Relaxed point defects in W2C (P-31m)

Each is one defect in a periodic cell, named by the atoms that it adds and removes. Nearby atoms may have rearranged, and its site needn't be the most stable one. Unless it was free, the lattice is the bulk crystal's, which may come from another functional.

Sc in place of one W atom (C24ScW47), relaxed in PBEsol:
72
Lattice="0 0 -9.478 -5.1991 -9.0052 0 -5.1991 9.0052 0" pbc="T T T"
C -5.202 0 -9.454
W -3.456 -5.97 -8.278
W -6.08 -4.511 -8.296
W -3.452 -3.01 -8.3
W -6.058 -1.528 -8.302
W -0.9 -1.517 -8.336
Sc -8.653 0 -8.339
W -3.477 0 -8.295
W -6.058 1.528 -8.302
W -0.9 1.517 -8.336
W -3.452 3.01 -8.3
W -6.08 4.511 -8.296
W -3.456 5.97 -8.278
C -5.205 -6.02 -7.111
C -5.187 -3.011 -7.103
C -7.778 -1.537 -7.088
C -2.6 -1.498 -7.098
C -7.778 1.537 -7.088
C -2.6 1.498 -7.098
C -5.187 3.011 -7.103
C -5.205 6.02 -7.111
W -4.317 -4.509 -5.918
W -6.917 -3.015 -5.902
W -1.734 -2.995 -5.906
W -9.499 -1.529 -5.883
W -4.334 -1.496 -5.906
W -6.925 0 -5.926
W -1.715 0 -5.912
W -9.499 1.529 -5.883
W -4.334 1.496 -5.906
W -6.917 3.015 -5.902
W -1.734 2.995 -5.906
W -4.317 4.509 -5.918
C -10.381 0 -4.76
C -2.597 -4.496 -4.736
C -5.209 0 -4.741
C -2.597 4.496 -4.736
W -6.07 -4.505 -3.559
W -8.66 -3.007 -3.573
W -3.472 -3.009 -3.566
W -6.06 -1.499 -3.563
W -0.868 -1.491 -3.572
W -8.674 0 -3.562
W -3.472 0 -3.575
W -6.06 1.499 -3.563
W -0.868 1.491 -3.572
W -8.66 3.007 -3.573
W -3.472 3.009 -3.566
W -6.07 4.505 -3.559
C -5.2 -6.008 -2.372
C -5.205 -3.007 -2.36
C -7.804 -1.502 -2.366
C -2.61 -1.508 -2.383
C -7.804 1.502 -2.366
C -2.61 1.508 -2.383
C -5.205 3.007 -2.36
C -5.2 6.008 -2.372
W -4.359 -7.517 -1.19
W -4.332 -4.513 -1.172
W -6.937 -2.986 -1.157
W -1.74 -3.003 -1.176
W -4.343 -1.493 -1.173
W -6.88 0 -1.221
W -1.759 0 -1.192
W -4.343 1.493 -1.173
W -6.937 2.986 -1.157
W -1.74 3.003 -1.176
W -4.332 4.513 -1.172
W -4.359 7.517 -1.19
C -7.794 -4.505 -0.015
C -0.057 0 -0.032
C -7.794 4.505 -0.015

Sc in place of one C atom (C23ScW48), relaxed in PBEsol:
72
Lattice="0 0 -9.478 -5.1991 -9.0052 0 -5.1991 9.0052 0" pbc="T T T"
W -6.055 -4.232 -8.567
W -1.106 1.375 -8.567
W -8.437 2.857 -8.567
W -3.464 -3.053 -8.278
W -6.081 -1.445 -8.281
W -8.71 0.024 -8.278
W -3.507 -0.042 -8.281
W -6.009 1.486 -8.281
W -3.423 3.029 -8.278
W -6.058 4.515 -8.318
W -3.481 6.004 -8.318
W -6.059 7.491 -8.318
Sc -5.199 -6.003 -7.109
C -5.199 -2.958 -7.109
C -7.826 -1.516 -7.109
C -2.573 -1.516 -7.109
C -7.761 1.479 -7.109
C -2.637 1.479 -7.109
C -5.199 3.033 -7.109
C -5.199 6.003 -7.109
W -6.934 -3.053 -5.939
W -4.317 -1.445 -5.936
W -6.891 -0.042 -5.936
W -1.688 0.024 -5.939
W -4.389 1.486 -5.936
W -6.975 3.029 -5.939
W -4.341 4.515 -5.899
W -6.917 6.004 -5.899
W -4.34 7.491 -5.899
W -4.343 -4.232 -5.65
W -9.292 1.375 -5.65
W -1.962 2.857 -5.65
C -7.823 -4.459 -4.693
C -5.199 0 -4.732
C -0.026 -0.043 -4.693
C -7.749 4.502 -4.693
W -8.671 -2.986 -3.553
W -6.071 -1.487 -3.574
W -0.878 -1.514 -3.553
W -3.475 -0.012 -3.574
W -6.051 1.499 -3.574
W -6.049 4.499 -3.553
W -6.084 -4.484 -3.538
W -3.455 -3.001 -3.52
W -8.67 -0.01 -3.52
W -0.873 1.475 -3.538
W -8.64 3.008 -3.538
W -3.472 3.01 -3.52
C -5.199 -6.003 -2.37
C -5.199 -2.959 -2.37
C -7.788 -1.495 -2.37
C -2.61 -1.495 -2.37
C -7.762 1.48 -2.37
C -2.636 1.48 -2.37
C -5.199 2.99 -2.37
C -5.199 6.003 -2.37
W -4.314 -4.484 -1.201
W -6.943 -3.001 -1.219
W -1.727 -2.986 -1.186
W -9.521 -1.514 -1.186
W -4.327 -1.487 -1.165
W -6.923 -0.012 -1.165
W -1.729 -0.01 -1.219
W -9.525 1.475 -1.201
W -4.347 1.499 -1.165
W -6.926 3.01 -1.219
W -1.759 3.008 -1.201
W -4.349 4.499 -1.186
C -2.575 -4.459 -0.046
C -10.373 -0.043 -0.046
C -5.199 0 -0.007
C -2.649 4.502 -0.046
